Relaxed point defects in HfSnO3 (R-3)

Each is one defect in a periodic cell, named by the atoms that it adds and removes. Nearby atoms may have rearranged, and its site needn't be the most stable one. Unless it was free, the lattice is the bulk crystal's, which may come from another functional.

One O vacancy (Hf12O35Sn12, charge +2), loosely relaxed in r2SCAN+rVV10:
59
Lattice="-2.6881 -7.7598 6.7957 -8.0642 1.552 6.7957 -8.0642 -1.552 -6.7957" pbc="T T T"
O -9.917 -1.511 -4.666
Hf -8.251 -1.56 -3.686
O -8.839 -2.996 -2.341
O -11.659 -1.473 -2.337
Sn -10.701 -3.013 -1.185
Sn -10.768 -6.179 1.106
Sn -2.809 -1.712 1.188
Sn -13.438 -1.559 1.163
Sn -8.048 -1.477 1.213
O -7.117 -6.114 2.12
O -9.773 -7.899 2.206
O -12.618 -6.221 2.214
O -9.79 -4.616 2.234
O -12.503 -3.172 2.23
O -15.239 -4.576 2.32
O -7.106 -3.112 2.309
O -9.929 -1.498 2.31
O -4.588 -1.535 2.334
O -4.389 -4.548 2.373
O -1.746 -3.136 2.412
O -15.186 -1.541 2.398
O -12.585 -0.057 2.427
O -7.188 0.086 2.387
Hf -7.944 -7.591 3.064
Hf -13.518 -7.729 3.341
Hf -13.432 -4.675 3.288
Hf -10.731 -3.127 3.274
Hf -8.041 -4.574 3.375
Hf -5.42 0.019 3.437
Hf -2.671 -4.629 3.55
Hf -16.102 -3.091 3.481
Hf -5.363 -3.074 3.468
Hf -10.784 -0.034 3.517
O -11.635 -7.84 4.313
O -8.872 -6.279 4.312
O -6.433 -7.817 4.449
O -11.685 -4.58 4.429
O -8.998 -3.17 4.446
O -14.23 -6.206 4.459
O -6.321 -4.617 4.482
O -14.311 -3.244 4.53
O -6.223 -1.537 4.545
O -3.562 -6.183 4.59
O -17.015 -4.571 4.592
O -3.614 -3.098 4.569
O -11.524 -1.672 4.559
O -9.041 0.068 4.589
Sn -10.727 -6.239 5.458
Sn -16.051 -6.213 5.632
Sn -5.477 -6.234 5.632
Sn -8.081 -1.582 5.64
Sn -13.149 -2.099 5.809
Sn -13.19 -4.614 8.023
Sn -8.181 -4.622 8.019
O -7.208 -6.237 9.106
O -12.561 -6.257 9.192
O -9.987 -4.63 9.189
Hf -10.785 -6.186 10.304
O -8.994 -6.229 11.343

One Hf vacancy (Hf11O36Sn12, charge -4), loosely relaxed in r2SCAN+rVV10:
59
Lattice="-2.6881 -7.7598 6.7957 -8.0642 1.552 6.7957 -8.0642 -1.552 -6.7957" pbc="T T T"
O -9.999 -1.561 -4.649
O -11.644 -1.506 -2.305
O -9.032 -3.265 -2.133
O -6.106 -1.568 -2.114
Sn -5.345 -3.159 -1.147
Sn -10.769 -3.127 -1.142
Sn -10.787 -6.165 1.149
Sn -13.413 -1.568 1.147
Sn -2.705 -1.562 1.144
Sn -8.08 -1.55 1.222
O -15.155 -1.64 2.139
O -9.819 -7.605 2.163
O -12.613 -6.206 2.29
O -7.223 -6.242 2.346
O -15.235 -4.573 2.333
O -9.807 -4.568 2.287
O -4.446 -4.625 2.322
O -12.502 -3.196 2.288
O -7.156 -3.19 2.3
O -1.755 -3.141 2.283
O -4.593 -1.552 2.273
O -9.936 -1.515 2.307
O -12.54 0.059 2.303
O -7.114 0.05 2.314
Hf -13.149 -7.902 3.397
Hf -8.365 -7.928 3.405
Hf -13.507 -4.694 3.405
Hf -8.078 -4.746 3.401
Hf -2.609 -4.613 3.416
Hf -10.772 -3.106 3.373
Hf -5.382 -3.106 3.367
Hf -16.102 -2.786 3.381
Hf -10.836 0.047 3.423
Hf -5.288 0.052 3.397
O -6.331 -7.758 4.446
O -17.01 -4.616 4.441
O -14.264 -6.255 4.462
O -8.915 -6.227 4.519
O -3.509 -6.209 4.471
O -11.702 -4.552 4.499
O -6.318 -4.578 4.501
O -14.371 -3.159 4.491
O -8.984 -3.166 4.468
O -3.648 -3.177 4.479
O -11.542 -1.555 4.503
O -6.201 -1.544 4.472
O -9.006 0.069 4.48
O -11.703 -7.621 4.666
Sn -16.07 -6.175 5.537
Sn -8.063 -1.562 5.549
Sn -5.392 -6.225 5.551
Sn -10.771 -6.147 5.656
Sn -13.496 -4.668 8.034
Sn -8.003 -4.624 8.057
O -12.508 -6.279 9.088
O -7.112 -6.219 9.139
O -9.924 -4.655 9.088
Hf -10.746 -6.209 10.17
O -9.003 -6.267 11.283

One Hf vacancy (Hf11O36Sn12, charge -3, atomic moments summing to 0.8 μB), loosely relaxed in r2SCAN+rVV10:
59
Lattice="-2.6881 -7.7598 6.7957 -8.0642 1.552 6.7957 -8.0642 -1.552 -6.7957" pbc="T T T"
O -10.007 -1.574 -4.659
O -11.641 -1.508 -2.312
O -9.035 -3.263 -2.114
O -6.115 -1.578 -2.124
Sn -5.339 -3.156 -1.161
Sn -10.79 -3.125 -1.171
Sn -10.782 -6.135 1.164
Sn -13.398 -1.592 1.176
Sn -8.083 -1.554 1.221
Sn -2.71 -1.585 1.153
O -9.824 -7.594 2.15
O -15.151 -1.646 2.136
O -12.608 -6.201 2.283
O -7.228 -6.246 2.335
O -15.237 -4.571 2.343
O -9.806 -4.561 2.289
O -4.444 -4.623 2.327
O -12.498 -3.197 2.296
O -7.159 -3.185 2.302
O -1.754 -3.141 2.297
O -4.594 -1.556 2.269
O -9.94 -1.515 2.303
O -12.548 0.044 2.295
O -7.12 0.047 2.31
Hf -13.138 -7.906 3.386
Hf -8.372 -7.931 3.399
Hf -13.506 -4.695 3.409
Hf -8.073 -4.745 3.399
Hf -2.613 -4.619 3.424
Hf -10.76 -3.099 3.383
Hf -5.388 -3.104 3.371
Hf -16.104 -2.788 3.391
Hf -10.837 0.052 3.418
Hf -5.294 0.051 3.384
O -6.342 -7.759 4.438
O -17.004 -4.613 4.448
O -14.256 -6.261 4.462
O -8.918 -6.228 4.517
O -3.506 -6.21 4.481
O -11.697 -4.551 4.5
O -6.315 -4.583 4.498
O -14.365 -3.154 4.497
O -8.977 -3.162 4.473
O -3.648 -3.17 4.485
O -11.546 -1.551 4.506
O -6.198 -1.538 4.478
O -9.009 0.063 4.477
O -11.693 -7.622 4.653
Sn -16.066 -6.181 5.525
Sn -5.401 -6.227 5.549
Sn -8.061 -1.558 5.549
Sn -10.773 -6.142 5.634
Sn -13.489 -4.659 8.043
Sn -8.01 -4.621 8.069
O -12.514 -6.269 9.089
O -7.109 -6.213 9.141
O -9.925 -4.654 9.091
Hf -10.748 -6.212 10.175
O -8.999 -6.265 11.281

One interstitial O atom (Hf12O37Sn12, charge -2), loosely relaxed in r2SCAN+rVV10:
61
Lattice="-2.6881 -7.7598 6.7957 -8.0642 1.552 6.7957 -8.0642 -1.552 -6.7957" pbc="T T T"
O -9.879 -1.492 -4.463
Hf -8.137 -1.53 -3.288
O -11.717 -1.523 -2.291
O -8.97 -3.121 -2.237
O -6.607 -1.128 -2.067
Sn -5.276 -2.923 -1.384
Sn -10.844 -3.159 -1.187
Sn -10.8 -6.214 1.239
Sn -8.144 -1.565 1.193
Sn -2.67 -1.555 1.195
Sn -13.408 -1.528 1.484
O -7.356 -6.197 2.204
O -4.367 -4.495 2.199
O -9.868 -7.879 2.279
O -12.663 -6.209 2.339
O -9.844 -4.65 2.337
O -1.726 -3.157 2.297
O -7.167 -3.147 2.251
O -10.008 -1.636 2.294
O -4.541 -1.525 2.267
O -7.138 0.005 2.297
O -15.191 -4.603 2.388
O -15.378 -1.538 2.418
O -12.484 -3.241 2.453
Hf -8.061 -7.864 3.312
Hf -8.041 -4.711 3.342
Hf -2.731 -4.668 3.305
Hf -5.364 -3.153 3.262
Hf -13.514 -7.771 3.389
O -12.942 -0.671 3.388
Hf -10.826 -0.063 3.353
Hf -5.412 -0.052 3.418
Hf -13.438 -4.679 3.542
Hf -10.711 -3.167 3.542
Hf -16.149 -3.116 3.475
O -6.287 -7.796 4.441
O -8.827 -6.241 4.444
O -3.539 -6.224 4.429
O -6.252 -4.653 4.388
O -3.638 -3.169 4.449
O -8.999 0.04 4.449
O -11.806 -7.775 4.518
O -14.361 -6.254 4.53
O -17.112 -4.606 4.517
O -8.887 -3.218 4.497
O -6.212 -1.6 4.475
O -11.648 -4.702 4.583
O -14.384 -3.166 4.559
O -11.169 -1.647 4.759
Sn -5.38 -6.225 5.529
Sn -10.614 -6.367 5.61
Sn -16.237 -6.234 5.594
Sn -8.094 -1.559 5.566
Sn -13.782 -5.31 7.809
Sn -8.033 -4.619 8.02
O -14.771 -7.04 8.569
O -12.402 -6.392 9.042
O -7.197 -6.272 9.102
O -9.864 -4.674 9.102
Hf -10.77 -6.243 10.164
O -9.014 -6.309 11.303

One interstitial Hf atom (Hf13O36Sn12, charge +4), loosely relaxed in r2SCAN+rVV10:
61
Lattice="-2.6881 -7.7598 6.7957 -8.0642 1.552 6.7957 -8.0642 -1.552 -6.7957" pbc="T T T"
O -9.942 -1.571 -4.344
Hf -8.155 -1.517 -3.375
O -6.178 -1.736 -2.566
O -8.811 -3.136 -2.246
O -11.863 -1.453 -2.142
Sn -10.552 -3.233 -1.083
Sn -5.363 -3.121 -1.063
Sn -13.414 -1.557 -0.653
Sn -10.741 -6.225 1.233
Sn -8.075 -1.613 1.234
Sn -2.672 -1.611 1.221
O -12.474 -3.243 2.177
O -15.423 -1.528 2.211
O -12.47 0.17 2.213
O -15.214 -4.622 2.329
O -9.756 -4.612 2.338
O -1.797 -3.222 2.338
O -4.544 -1.623 2.299
O -9.896 -1.539 2.335
O -7.194 0.063 2.312
O -9.857 -7.8 2.376
O -12.616 -6.285 2.363
O -7.207 -6.143 2.386
O -4.449 -4.602 2.473
O -7.117 -3.064 2.525
Hf -13.452 -1.532 2.63
Hf -5.385 -0.021 3.094
Hf -10.71 -3.158 3.333
Hf -16.189 -3.131 3.338
Hf -8.058 -7.663 3.413
Hf -13.419 -4.726 3.35
Hf -10.713 0.065 3.372
Hf -13.484 -7.764 3.514
Hf -2.697 -4.699 3.535
Hf -8.028 -4.624 3.535
Hf -5.337 -3.118 3.573
O -14.227 -2.921 4.201
O -11.871 -1.551 4.197
O -6.332 -7.855 4.532
O -14.283 -6.152 4.549
O -11.702 -4.568 4.477
O -11.717 -7.849 4.571
O -8.897 -6.218 4.566
O -3.48 -6.243 4.644
O -6.296 -4.572 4.647
O -17.01 -4.523 4.596
O -9.087 -3.155 4.581
O -3.549 -3.137 4.601
O -9.04 0.011 4.558
O -6.073 -1.413 4.671
Sn -5.399 -6.277 5.721
Sn -10.791 -6.15 5.656
Sn -16.078 -6.046 5.693
Sn -8.224 -1.598 5.688
Sn -8.129 -4.616 8.007
Sn -13.411 -4.594 8.082
O -7.124 -6.238 9.099
O -12.465 -6.199 9.191
O -9.851 -4.694 9.302
Hf -10.741 -6.219 10.34
O -8.934 -6.449 11.455

One interstitial Hf atom (Hf13O36Sn12, charge +3, atomic moments summing to 0.6 μB), loosely relaxed in r2SCAN+rVV10:
61
Lattice="-2.6881 -7.7598 6.7957 -8.0642 1.552 6.7957 -8.0642 -1.552 -6.7957" pbc="T T T"
O -9.85 -1.505 -4.433
Hf -8.131 -1.508 -3.362
O -6.139 -1.717 -2.589
O -11.663 -1.456 -2.28
O -8.838 -3.076 -2.217
Sn -5.278 -3.086 -1.098
Sn -10.707 -3.043 -1.101
Sn -14.26 -1.874 -0.462
Sn -10.72 -6.23 1.165
Sn -7.963 -1.579 1.253
Sn -2.664 -1.605 1.289
O -12.485 -3.229 2.13
O -12.486 0.178 2.147
O -9.835 -7.807 2.332
O -12.601 -6.22 2.285
O -15.231 -4.573 2.348
O -9.718 -4.626 2.284
O -4.521 -1.622 2.303
O -15.45 -1.544 2.254
O -9.85 -1.525 2.274
O -7.181 -6.116 2.357
O -1.786 -3.207 2.428
O -7.129 0.024 2.413
O -4.375 -4.623 2.479
O -7.07 -3.084 2.509
Hf -13.461 -1.524 2.591
Hf -10.69 -3.159 3.219
Hf -13.417 -4.705 3.322
Hf -5.286 -0.035 3.266
Hf -10.718 0.079 3.259
Hf -8.05 -7.636 3.353
Hf -13.444 -7.74 3.454
Hf -8.004 -4.592 3.537
Hf -16.197 -3.117 3.469
Hf -2.666 -4.725 3.619
Hf -5.296 -3.135 3.589
O -11.838 -1.541 4.123
O -14.196 -2.895 4.214
O -11.681 -4.54 4.417
O -6.327 -7.859 4.464
O -11.664 -7.778 4.522
O -8.88 -6.213 4.535
O -14.231 -6.14 4.53
O -9.123 -3.159 4.531
O -6.271 -4.616 4.629
O -3.52 -3.169 4.638
O -9.154 0.043 4.568
O -3.487 -6.282 4.667
O -16.961 -4.585 4.65
O -5.827 -1.49 4.671
Sn -10.774 -6.105 5.614
Sn -5.41 -6.328 5.707
Sn -15.999 -6.173 5.735
Sn -8.869 -1.581 5.93
Sn -8.129 -4.611 8.054
Sn -13.364 -4.543 8.063
O -12.421 -6.19 9.135
O -7.142 -6.199 9.149
O -9.817 -4.722 9.365
Hf -10.727 -6.264 10.348
O -8.993 -6.533 11.558

One interstitial Sn atom (Hf12O36Sn13, charge +4), loosely relaxed in r2SCAN+rVV10:
61
Lattice="-2.6881 -7.7598 6.7957 -8.0642 1.552 6.7957 -8.0642 -1.552 -6.7957" pbc="T T T"
O -9.852 -1.458 -4.28
Hf -8.075 -1.486 -3.241
Hf -8.071 -4.541 -2.997
O -6.246 -1.454 -2.274
O -9.064 -6.113 -2.114
O -9.006 -3.002 -2.107
O -11.809 -1.439 -2.096
Sn -5.16 -2.97 -1.172
Sn -10.891 -3.078 -1
Sn -7.993 -1.559 1.067
Sn -10.773 -6.294 1.167
Sn -13.683 -1.586 1.251
Sn -2.662 -1.405 1.328
O -9.901 -1.58 2.135
O -13.021 -6.237 2.186
O -7.22 -6.227 2.216
O -9.839 -4.665 2.179
O -7.122 -3.149 2.249
O -12.567 -0.002 2.227
O -7.097 0.061 2.236
O -9.879 -7.82 2.332
O -1.671 -3.253 2.33
O -12.635 -3.158 2.289
O -4.436 -4.582 2.391
O -15.294 -4.376 2.432
O -4.502 -1.541 2.389
O -15.407 -1.536 2.508
Hf -10.8 -3.119 3.195
Hf -10.74 -0.031 3.164
Hf -8.067 -7.777 3.31
Hf -8.076 -4.689 3.254
Hf -5.411 -3.101 3.36
Hf -5.414 0.003 3.439
Hf -13.517 -4.593 3.511
Hf -2.755 -4.606 3.617
Hf -13.473 -7.778 3.715
O -11.665 -4.646 4.329
O -8.963 0.078 4.334
O -6.267 -7.868 4.383
O -8.83 -6.198 4.432
O -6.321 -4.646 4.441
O -9.032 -3.176 4.362
O -11.477 -1.552 4.369
O -3.538 -6.282 4.497
O -6.33 -1.558 4.525
O -11.657 -7.668 4.586
O -14.36 -6.154 4.58
O -3.679 -3.099 4.562
O -14.329 -3.104 4.668
Sn -5.412 -6.304 5.307
Sn -8.229 -1.551 5.302
Sn -10.63 -6.062 5.594
Sn -16.218 -6.283 5.679
Sn -6.564 -5.134 7.677
Sn -13.414 -4.548 7.915
Sn -8.749 -3.173 7.892
O -12.509 -6.223 8.975
O -10.013 -4.42 8.979
O -6.965 -6.493 9.09
Hf -10.706 -6.15 9.94
O -9.018 -6.156 11.127

One interstitial Sn atom (Hf12O36Sn13, charge +3, atomic moments summing to 0.8 μB), loosely relaxed in r2SCAN+rVV10:
61
Lattice="-2.6881 -7.7598 6.7957 -8.0642 1.552 6.7957 -8.0642 -1.552 -6.7957" pbc="T T T"
O -9.842 -1.462 -4.283
Hf -8.067 -1.497 -3.246
Hf -8.083 -4.56 -3.033
O -6.243 -1.451 -2.281
O -9.06 -6.116 -2.1
O -8.992 -3.014 -2.113
O -11.795 -1.442 -2.115
Sn -5.174 -2.971 -1.178
Sn -10.886 -3.079 -1.011
Sn -7.996 -1.569 1.074
Sn -10.791 -6.276 1.175
Sn -13.667 -1.594 1.235
Sn -2.648 -1.425 1.325
O -9.916 -1.585 2.127
O -12.954 -6.229 2.211
O -7.231 -6.215 2.211
O -9.844 -4.664 2.204
O -7.114 -3.159 2.243
O -12.58 0.014 2.208
O -7.09 0.066 2.212
O -9.893 -7.815 2.329
O -12.623 -3.168 2.293
O -4.427 -4.579 2.39
O -15.311 -4.422 2.419
O -1.697 -3.246 2.375
O -4.488 -1.549 2.374
O -15.402 -1.543 2.495
Hf -10.786 -3.117 3.225
Hf -10.752 -0.022 3.151
Hf -8.072 -7.766 3.297
Hf -8.073 -4.676 3.286
Hf -5.405 -3.098 3.372
Hf -5.398 0.006 3.4
Hf -13.516 -4.586 3.511
Hf -2.763 -4.626 3.645
Hf -13.456 -7.777 3.706
O -8.993 0.09 4.294
O -6.28 -7.865 4.36
O -8.836 -6.199 4.441
O -6.311 -4.658 4.436
O -11.671 -4.634 4.362
O -9.014 -3.144 4.355
O -11.501 -1.541 4.36
O -3.537 -6.298 4.509
O -6.294 -1.538 4.472
O -11.647 -7.684 4.595
O -14.349 -6.159 4.579
O -3.694 -3.109 4.593
O -14.338 -3.103 4.653
Sn -8.184 -1.49 5.331
Sn -5.401 -6.336 5.358
Sn -10.631 -6.067 5.605
Sn -16.219 -6.295 5.668
Sn -6.541 -5.062 7.687
Sn -13.416 -4.531 7.915
Sn -8.866 -3.204 7.858
O -12.519 -6.221 8.95
O -6.943 -6.462 9.087
O -10.05 -4.443 9.054
Hf -10.724 -6.166 9.956
O -9.016 -6.182 11.13

One interstitial Sn atom (Hf12O36Sn13, charge +1, atomic moments summing to 0.6 μB), loosely relaxed in r2SCAN+rVV10:
61
Lattice="-2.6881 -7.7598 6.7957 -8.0642 1.552 6.7957 -8.0642 -1.552 -6.7957" pbc="T T T"
O -9.794 -1.504 -4.435
Hf -8.049 -1.559 -3.334
O -6.258 -1.504 -2.27
O -11.699 -1.429 -2.286
O -8.866 -3.096 -2.219
Sn -5.31 -3.104 -1.212
Sn -10.752 -2.98 -1.121
Sn -10.734 -6.265 1.183
Sn -13.471 -1.552 1.2
Sn -8.03 -1.511 1.158
Sn -2.614 -1.558 1.262
O -7.234 -6.27 2.222
O -9.776 -4.635 2.228
O -7.072 -3.139 2.24
O -7.114 0.125 2.242
O -9.818 -7.841 2.336
O -12.581 -6.201 2.291
O -4.188 -4.368 2.324
O -12.502 -3.163 2.272
O -9.888 -1.549 2.254
O -4.491 -1.482 2.301
O -12.491 0.047 2.288
O -15.187 -4.585 2.352
O -15.28 -1.558 2.369
O -1.733 -3.158 2.46
Hf -7.989 -4.661 3.293
Hf -10.695 -3.133 3.288
Hf -8.046 -7.778 3.392
Hf -13.413 -7.739 3.394
Hf -13.397 -4.651 3.399
Hf -5.342 -3.047 3.362
Hf -10.739 -0.044 3.407
Hf -5.369 0.05 3.364
Hf -16.086 -3.093 3.479
Hf -2.661 -4.573 3.728
O -11.612 -4.614 4.436
O -6.234 -4.617 4.382
O -8.937 -3.176 4.389
O -11.544 -1.607 4.45
O -6.206 -1.5 4.432
O -8.957 0.077 4.436
O -11.654 -7.79 4.513
O -6.276 -7.835 4.468
O -14.237 -6.197 4.497
O -8.825 -6.189 4.459
O -3.546 -6.225 4.519
O -14.296 -3.161 4.534
O -16.971 -4.608 4.62
O -3.653 -3.08 4.646
Sn -10.662 -6.206 5.535
Sn -8.052 -1.567 5.529
Sn -16.079 -6.296 5.622
Sn -5.424 -6.219 5.585
Sn -11.249 -3.444 7.358
Sn -13.724 -5.231 7.678
Sn -7.981 -4.594 8.008
O -12.525 -6.335 9.023
O -10.054 -4.49 9.034
O -7.099 -6.211 9.08
Hf -10.782 -6.178 10.121
O -9.006 -6.164 11.163

O in place of one Hf atom (Hf11O37Sn12, charge -2, atomic moments summing to 1.6 μB), loosely relaxed in r2SCAN+rVV10:
60
Lattice="-2.6881 -7.7598 6.7957 -8.0642 1.552 6.7957 -8.0642 -1.552 -6.7957" pbc="T T T"
O -10.022 -1.671 -4.657
O -11.593 -1.537 -2.344
O -9.034 -3.271 -2.084
O -6.077 -1.62 -2.037
Sn -10.823 -3.121 -1.241
Sn -5.274 -3.203 -1.136
Sn -10.894 -5.871 1.054
Sn -13.354 -1.662 1.195
Sn -2.752 -1.66 1.184
Sn -8.084 -1.58 1.23
O -9.861 -7.637 1.744
O -15.107 -1.68 2.157
O -7.29 -6.308 2.329
O -12.546 -6.197 2.297
O -9.816 -4.58 2.305
O -12.465 -3.254 2.304
O -7.161 -3.232 2.32
O -1.756 -3.161 2.317
O -4.609 -1.599 2.267
O -9.966 -1.538 2.309
O -12.613 0.004 2.309
O -7.108 0.032 2.307
O -15.229 -4.567 2.368
O -4.448 -4.64 2.355
O -10.549 -7.959 3.048
Hf -5.251 0.062 3.348
Hf -8.477 -7.989 3.43
Hf -12.951 -7.94 3.401
Hf -8.067 -4.789 3.412
Hf -2.613 -4.659 3.443
Hf -10.744 -3.111 3.435
Hf -5.409 -3.121 3.401
Hf -16.097 -2.811 3.408
Hf -10.869 0.048 3.394
Hf -13.508 -4.718 3.451
O -6.416 -7.8 4.432
O -14.236 -6.31 4.425
O -8.956 -6.267 4.505
O -3.509 -6.238 4.496
O -16.997 -4.623 4.467
O -11.698 -4.572 4.539
O -6.318 -4.636 4.506
O -14.345 -3.162 4.531
O -8.964 -3.19 4.488
O -3.649 -3.18 4.503
O -11.543 -1.565 4.52
O -6.188 -1.54 4.483
O -9.037 0.046 4.466
O -11.885 -7.684 5.039
Sn -5.424 -6.297 5.546
Sn -16.037 -6.227 5.512
Sn -8.06 -1.557 5.543
Sn -10.79 -6.143 5.717
Sn -13.512 -4.656 8.08
Sn -7.989 -4.633 8.09
O -12.535 -6.27 9.095
O -7.048 -6.232 9.122
O -9.915 -4.673 9.114
Hf -10.744 -6.246 10.18
O -8.982 -6.294 11.268

O in place of one Hf atom (Hf11O37Sn12, charge -4), loosely relaxed in r2SCAN+rVV10:
60
Lattice="-2.6881 -7.7598 6.7957 -8.0642 1.552 6.7957 -8.0642 -1.552 -6.7957" pbc="T T T"
O -10.066 -1.502 -4.826
O -7.112 -2.768 -4.107
Hf -8.038 -4.296 -3.073
O -11.594 -1.453 -2.407
O -9.108 -3.32 -1.805
O -6.267 -1.602 -1.636
Sn -10.973 -3.059 -1.058
Sn -5.277 -3.177 -0.892
Sn -10.891 -5.923 1.03
Sn -13.864 -1.773 1.1
Sn -2.621 -1.691 1.157
Sn -8.225 -1.432 1.278
O -9.994 -7.558 1.752
O -6.99 -5.805 1.925
O -4.575 -1.521 2.235
O -12.648 -6.112 2.292
O -9.818 -4.417 2.282
O -4.293 -4.542 2.354
O -12.587 -3.166 2.378
O -7.242 -2.992 2.39
O -7.142 0.132 2.352
O -1.661 -3.052 2.537
O -10.041 -1.339 2.459
O -15.242 -4.471 2.587
O -12.821 0.468 2.737
Hf -8.04 -4.886 3.228
Hf -13.109 -7.873 3.274
Hf -5.397 -3.103 3.285
Hf -5.259 0.124 3.294
Hf -9.313 -8.506 3.379
Hf -10.801 -2.98 3.395
Hf -13.467 -4.669 3.555
Hf -2.563 -4.558 3.594
Hf -11.081 0.271 3.614
O -11.343 -7.819 4.249
O -8.947 -6.443 4.188
O -6.361 -4.563 4.416
O -11.605 -4.56 4.515
O -3.73 -3.13 4.538
O -6.105 -1.49 4.472
O -14.095 -6.328 4.554
O -3.41 -6.142 4.643
O -16.965 -4.598 4.649
O -8.987 -3.147 4.567
O -11.621 -1.488 4.589
O -8.933 0.051 4.596
O -14.327 -3.165 4.713
O -5.932 -7.703 5.003
Sn -7.965 -1.567 5.237
Sn -10.632 -6.252 5.475
Sn -15.983 -6.258 5.645
Sn -5.277 -5.954 5.758
O -7.495 -1.311 7.091
Sn -13.201 -4.581 7.947
Sn -8.029 -4.406 8.159
O -7.109 -6.099 9.114
O -9.921 -4.595 9.217
O -12.559 -6.191 9.284
Hf -10.774 -6.163 10.298
O -8.949 -6.275 11.319

O in place of one Hf atom (Hf11O37Sn12, charge -6), loosely relaxed in r2SCAN+rVV10:
60
Lattice="-2.6881 -7.7598 6.7957 -8.0642 1.552 6.7957 -8.0642 -1.552 -6.7957" pbc="T T T"
O -8.078 -2.01 -3.472
Hf -8.015 -4.171 -3.431
O -11.233 -1.442 -2.786
O -9.033 -3.596 -1.765
O -6.081 -1.606 -1.425
Sn -10.837 -3.069 -1.196
Sn -5.28 -3.394 -0.963
Sn -2.841 -1.828 0.926
Sn -10.978 -5.927 1.125
Sn -13.231 -1.568 1.23
Sn -8.2 -1.453 1.281
O -2.062 -0.02 1.354
O -15.087 -2.057 1.669
O -7.022 -5.915 1.967
O -10.348 -7.611 2.078
O -4.602 -1.523 2.164
O -9.812 -4.539 2.266
O -4.376 -4.506 2.311
O -12.454 -3.33 2.28
O -7.216 -3.048 2.324
O -7.127 0.073 2.339
O -15.259 -4.656 2.425
O -1.744 -3.035 2.352
O -10.102 -1.403 2.401
O -12.657 -6.364 2.454
O -12.945 0.173 2.803
Hf -12.256 -8.379 2.995
Hf -5.111 0.2 3.228
Hf -8.018 -4.864 3.263
Hf -5.424 -3.026 3.336
Hf -10.758 -3.068 3.41
Hf -13.579 -4.823 3.495
Hf -2.596 -4.57 3.468
Hf -11.031 0.197 3.63
Hf -9.297 -8.399 3.75
O -8.886 -6.385 4.313
O -14.31 -3.007 4.349
O -16.986 -4.59 4.407
O -6.333 -4.547 4.418
O -8.97 -3.245 4.429
O -11.693 -4.556 4.534
O -3.698 -3.15 4.491
O -6.046 -1.418 4.456
O -9.009 0.043 4.525
O -3.398 -6.165 4.582
O -11.586 -1.571 4.586
O -11.21 -7.656 4.674
O -6.005 -7.699 4.914
O -14.353 -5.973 4.879
Sn -7.989 -1.589 5.493
Sn -16.237 -6.097 5.649
Sn -10.618 -5.988 5.665
Sn -5.246 -6.001 5.737
Sn -13.229 -4.592 7.951
Sn -8.182 -4.451 7.973
O -7.39 -6.142 8.789
O -10.066 -4.631 9.083
O -12.587 -6.271 9.243
Hf -10.752 -6.237 10.245
O -8.902 -6.252 11.226

O in place of one Hf atom (Hf11O37Sn12, charge -1, atomic moments summing to 0.8 μB), loosely relaxed in r2SCAN+rVV10:
60
Lattice="-2.6881 -7.7598 6.7957 -8.0642 1.552 6.7957 -8.0642 -1.552 -6.7957" pbc="T T T"
O -10.082 -1.687 -4.711
O -11.604 -1.55 -2.337
O -9.031 -3.259 -2.101
O -6.086 -1.591 -2.07
Sn -5.295 -3.161 -1.166
Sn -10.813 -3.131 -1.248
Sn -10.916 -5.758 1.066
Sn -13.317 -1.683 1.2
Sn -2.814 -1.713 1.209
Sn -8.092 -1.584 1.268
O -9.767 -7.509 1.596
O -15.088 -1.725 2.123
O -12.55 -6.193 2.29
O -9.803 -4.533 2.315
O -12.447 -3.269 2.321
O -7.169 -3.223 2.347
O -1.762 -3.171 2.316
O -4.642 -1.607 2.286
O -9.953 -1.536 2.348
O -12.587 -0.002 2.298
O -7.123 0.028 2.337
O -7.261 -6.297 2.358
O -15.231 -4.584 2.391
O -4.451 -4.636 2.374
O -10.416 -8.123 2.78
Hf -13.043 -7.953 3.341
Hf -8.451 -7.973 3.373
Hf -8.069 -4.781 3.432
Hf -5.419 -3.133 3.436
Hf -16.096 -2.814 3.396
Hf -5.288 0.047 3.378
Hf -10.862 0.057 3.418
Hf -13.503 -4.716 3.47
Hf -2.615 -4.664 3.459
Hf -10.736 -3.101 3.478
O -14.235 -6.313 4.441
O -6.402 -7.798 4.459
O -9.007 -6.281 4.464
O -3.502 -6.228 4.526
O -16.995 -4.611 4.485
O -6.328 -4.637 4.537
O -8.963 -3.197 4.531
O -3.647 -3.177 4.513
O -14.339 -3.146 4.538
O -11.554 -1.556 4.545
O -6.192 -1.543 4.52
O -9.038 0.048 4.499
O -11.695 -4.578 4.557
O -11.835 -7.692 4.858
Sn -16.038 -6.217 5.517
Sn -5.421 -6.296 5.57
Sn -8.064 -1.554 5.568
Sn -10.807 -6.191 5.661
Sn -13.499 -4.655 8.106
Sn -8.003 -4.637 8.112
O -12.531 -6.261 9.121
O -7.064 -6.238 9.149
O -9.918 -4.676 9.129
Hf -10.75 -6.24 10.215
O -8.984 -6.286 11.297
